Relaxed structures: Pm-3m CsBr(110) on Fm-3m Na2Te(110)

3 cells of CsBr(110) on 2 of Na2Te(110), with [1-11] along [001]; the film is strained by −2.4% and −2.4% in the plane and +1.5% along its normal. The learned potential PET-MAD placed the film on the substrate, for up to three pairs of terminations. DFT then relaxed up to 6 Å on each side of the interface, with the rest of the substrate held and the rest of the film rigid, and the same atoms of each slab alone.

The interface (18 Br, 18 Cs, 32 Na and 16 Te atoms), relaxed in r2SCAN+rVV10:
84
Lattice="0 7.2235 0 -10.2155 0 0 0 0 50.4" pbc="T T F"
Te -7.651 3.611 6.921
Te -2.543 3.611 6.921
Na -10.206 1.986 6.983
Na -5.098 1.986 6.983
Na -10.206 5.235 6.987
Na -5.099 5.235 6.987
Te -5.109 0.002 9.361
Te -0.001 0.002 9.361
Na -7.66 1.823 9.428
Na -2.553 1.823 9.428
Na -7.663 5.4 9.425
Na -2.555 5.4 9.425
Na -5.108 1.806 11.969
Na 0 1.806 11.969
Te -7.662 3.612 11.969
Te -2.554 3.612 11.969
Na -5.108 5.418 11.969
Na 0 5.418 11.969
Te -5.108 0 14.523
Te 0 0 14.523
Na -7.662 1.806 14.523
Na -2.554 1.806 14.523
Na -7.662 5.418 14.523
Na -2.554 5.418 14.523
Na -5.108 1.806 17.077
Na 0 1.806 17.077
Te -7.662 3.612 17.077
Te -2.554 3.612 17.077
Na -5.108 5.418 17.077
Na 0 5.418 17.077
Te -5.108 0 19.631
Te 0 0 19.631
Na -7.662 1.806 19.631
Na -2.554 1.806 19.631
Na -7.662 5.418 19.631
Na -2.554 5.418 19.631
Te -7.669 3.614 22.146
Na -5.165 5.358 22.137
Na -5.112 1.746 22.19
Na -0.012 1.849 22.183
Na -10.137 5.476 22.189
Te -2.562 3.593 22.26
Na -2.461 5.868 24.204
Te -10.159 0.221 24.716
Na -7.545 1.878 24.656
Na -7.763 5.404 24.709
Te -5.187 7.088 24.654
Na -2.79 1.732 24.995
Br -7.201 3.672 27.047
Cs -3.761 5.274 27.918
Cs -7.219 0.085 27.967
Br -3.603 1.699 28.018
Cs -0.204 2.452 28.061
Br -0.335 6.005 28.437
Br -5.463 6.206 31.021
Br -8.762 1.43 31.139
Cs -5.376 2.612 31.07
Cs -2.023 0.206 31.198
Br -2.047 3.799 31.271
Cs -8.873 5.008 31.31
Cs -7.133 0.207 34.258
Br -3.728 1.411 34.258
Cs -0.323 2.614 34.258
Br -7.133 3.818 34.258
Cs -3.728 5.022 34.258
Br -0.323 6.226 34.258
Cs -2.026 0.207 37.325
Br -8.836 1.411 37.325
Cs -5.431 2.614 37.325
Br -2.026 3.818 37.325
Cs -8.836 5.022 37.325
Br -5.431 6.226 37.325
Cs -7.125 0.214 40.4
Br -3.725 1.417 40.415
Cs -0.315 2.622 40.4
Br -7.13 3.825 40.415
Cs -3.72 5.03 40.4
Br -0.32 6.233 40.415
Cs -2.022 0.207 43.459
Br -8.835 1.41 43.479
Cs -5.427 2.615 43.459
Br -2.025 3.818 43.479
Cs -8.832 5.023 43.459
Br -5.43 6.226 43.479

The strained slab of Pm-3m CsBr(110) alone (18 Br and 18 Cs atoms), relaxed in r2SCAN+rVV10:
36
Lattice="0 7.2235 0 -10.2155 0 0 0 0 28.8" pbc="T T F"
Cs -7.132 0.211 6.732
Br -3.731 1.416 6.718
Cs -0.316 2.616 6.734
Br -7.137 3.82 6.716
Cs -3.727 5.02 6.722
Br -0.326 6.225 6.705
Cs -2.027 0.207 9.795
Br -8.837 1.411 9.787
Cs -5.427 2.613 9.796
Br -2.029 3.82 9.776
Cs -8.839 5.023 9.804
Br -5.434 6.227 9.788
Cs -7.133 0.207 12.874
Br -3.728 1.411 12.874
Cs -0.323 2.614 12.874
Br -7.133 3.818 12.874
Cs -3.728 5.022 12.874
Br -0.323 6.226 12.874
Cs -2.026 0.207 15.94
Br -8.836 1.411 15.94
Cs -5.431 2.614 15.94
Br -2.026 3.818 15.94
Cs -8.836 5.022 15.94
Br -5.431 6.226 15.94
Cs -7.125 0.214 19.015
Br -3.725 1.417 19.03
Cs -0.315 2.622 19.015
Br -7.13 3.825 19.03
Cs -3.72 5.03 19.015
Br -0.32 6.233 19.03
Cs -2.022 0.207 22.075
Br -8.835 1.41 22.095
Cs -5.427 2.615 22.075
Br -2.025 3.818 22.095
Cs -8.832 5.023 22.075
Br -5.43 6.226 22.095
